Relaxed structures from a DFT study of atomic H adsorbed on Si(110), with one H on each top Si atom

They can include metastable forms and reference structures, such as a clean host or a free molecule. Learned potentials proposed many of the starting structures, and made any amorphous part.

A slab (H25Si60, net moment 1 μB), relaxed in r2SCAN+rVV10 with the first 24 atoms held:
85
Lattice="11.531 0 0 0 10.8715 0 0 0 27" pbc="T T F"
H 0 0.874 5
H 3.844 0.874 5
H 7.687 0.874 5
H 1.922 3.203 5
H 5.766 3.203 5
H 9.609 3.203 5
H 0 6.309 5
H 3.844 6.309 5
H 7.687 6.309 5
H 1.922 8.639 5
H 5.766 8.639 5
H 9.609 8.639 5
Si 0 0 6.214
Si 3.844 0 6.214
Si 7.687 0 6.214
Si 1.922 4.077 6.214
Si 5.766 4.077 6.214
Si 9.609 4.077 6.214
Si 0 5.436 6.214
Si 3.844 5.436 6.214
Si 7.687 5.436 6.214
Si 1.922 9.513 6.214
Si 5.766 9.513 6.214
Si 9.609 9.513 6.214
Si -0.001 1.36 8.129
Si 3.844 1.365 8.118
Si 7.688 1.36 8.13
Si 1.92 2.719 8.131
Si 5.768 2.719 8.131
Si 9.609 2.72 8.13
Si 3.844 6.795 8.129
Si 7.69 6.796 8.129
Si 11.529 6.796 8.129
Si 1.921 8.152 8.13
Si 5.767 8.152 8.13
Si 9.609 8.157 8.13
Si 0.001 0 10.048
Si 7.687 0 10.049
Si 1.917 4.084 10.048
Si 5.77 4.084 10.048
Si 3.844 5.436 10.049
Si 1.92 9.512 10.049
Si 5.767 9.512 10.049
Si 3.844 10.86 10.023
Si 9.609 4.076 10.053
Si 7.692 5.444 10.053
Si 11.526 5.444 10.053
Si 9.609 9.513 10.052
Si 3.844 1.417 11.856
Si 0.007 1.353 11.971
Si 7.68 1.353 11.971
Si 1.916 2.724 11.973
Si 5.771 2.724 11.973
Si 9.609 2.704 11.967
Si 0.005 6.805 11.974
Si 3.843 6.796 11.967
Si 7.682 6.805 11.974
Si 1.932 8.166 11.976
Si 5.754 8.166 11.976
Si 9.609 8.161 11.978
Si 1.924 4.089 13.885
Si 5.763 4.09 13.886
Si 9.608 4.074 13.869
Si 3.843 5.435 13.88
Si 7.692 5.423 13.877
Si 11.525 5.422 13.877
Si 9.608 9.541 13.881
Si 0.015 10.868 13.888
Si 7.67 10.868 13.888
Si 1.849 9.401 13.978
Si 5.837 9.4 13.978
H 3.843 0.956 14.717
Si 3.843 10.342 14.814
H 1.487 8.377 15.008
H 6.199 8.376 15.008
H 0.005 0.877 15.096
H 7.68 0.877 15.096
H 1.929 3.213 15.097
H 5.758 3.213 15.097
H 9.608 3.208 15.087
H 3.842 6.316 15.09
H 7.713 6.276 15.102
H 11.504 6.276 15.102
H 9.608 8.667 15.094
H 3.843 10.016 16.273

A slab (H25Si60, net moment 1 μB), relaxed in r2SCAN+rVV10 with the first 24 atoms held:
85
Lattice="11.531 0 0 0 10.8715 0 0 0 27" pbc="T T F"
H 0 0.874 5
H 3.844 0.874 5
H 7.687 0.874 5
H 1.922 3.203 5
H 5.766 3.203 5
H 9.609 3.203 5
H 0 6.309 5
H 3.844 6.309 5
H 7.687 6.309 5
H 1.922 8.639 5
H 5.766 8.639 5
H 9.609 8.639 5
Si 0 0 6.214
Si 3.844 0 6.214
Si 7.687 0 6.214
Si 1.922 4.077 6.214
Si 5.766 4.077 6.214
Si 9.609 4.077 6.214
Si 0 5.436 6.214
Si 3.844 5.436 6.214
Si 7.687 5.436 6.214
Si 1.922 9.513 6.214
Si 5.766 9.513 6.214
Si 9.609 9.513 6.214
Si 0 1.359 8.128
Si 3.844 1.359 8.128
Si 7.687 1.361 8.127
Si 1.922 2.717 8.124
Si 5.765 2.719 8.129
Si 9.61 2.719 8.129
Si 0 6.794 8.13
Si 3.844 6.794 8.13
Si 7.687 6.795 8.128
Si 1.922 8.153 8.13
Si 5.766 8.154 8.129
Si 9.609 8.154 8.129
Si 0.001 0 10.047
Si 3.843 0 10.047
Si 7.687 0.004 10.046
Si 1.922 4.076 10.043
Si 5.766 4.078 10.048
Si 9.609 4.078 10.048
Si 7.688 5.438 10.048
Si 5.766 9.516 10.045
Si 9.608 9.516 10.045
Si 0.001 5.435 10.052
Si 3.843 5.435 10.052
Si 1.922 9.511 10.051
Si 3.846 1.358 11.967
Si 7.688 1.36 11.968
Si 11.529 1.358 11.967
Si 1.922 2.711 11.965
Si 5.766 2.719 11.968
Si 9.609 2.719 11.968
Si 3.847 6.798 11.97
Si 7.688 6.799 11.967
Si 11.528 6.798 11.97
Si 1.922 8.153 11.974
Si 5.768 8.16 11.967
Si 9.607 8.16 11.967
Si 1.922 4.12 13.82
Si 5.769 4.083 13.88
Si 9.605 4.083 13.88
Si 3.848 5.425 13.886
Si 7.687 5.431 13.877
Si 11.527 5.425 13.886
Si 1.922 9.525 13.882
Si 5.766 9.524 13.88
Si 9.609 9.524 13.88
Si 0 10.867 13.88
Si 3.844 10.867 13.88
Si 7.688 10.866 13.88
H 0.002 0.877 15.088
H 3.842 0.876 15.088
H 7.687 0.871 15.091
H 5.775 3.21 15.093
H 9.6 3.21 15.093
H 0.009 6.297 15.099
H 3.835 6.297 15.099
H 7.688 6.303 15.091
H 5.766 8.647 15.09
H 9.609 8.647 15.091
H 1.922 8.652 15.096
H 1.944 2.598 16.796
H 1.946 2.384 17.508
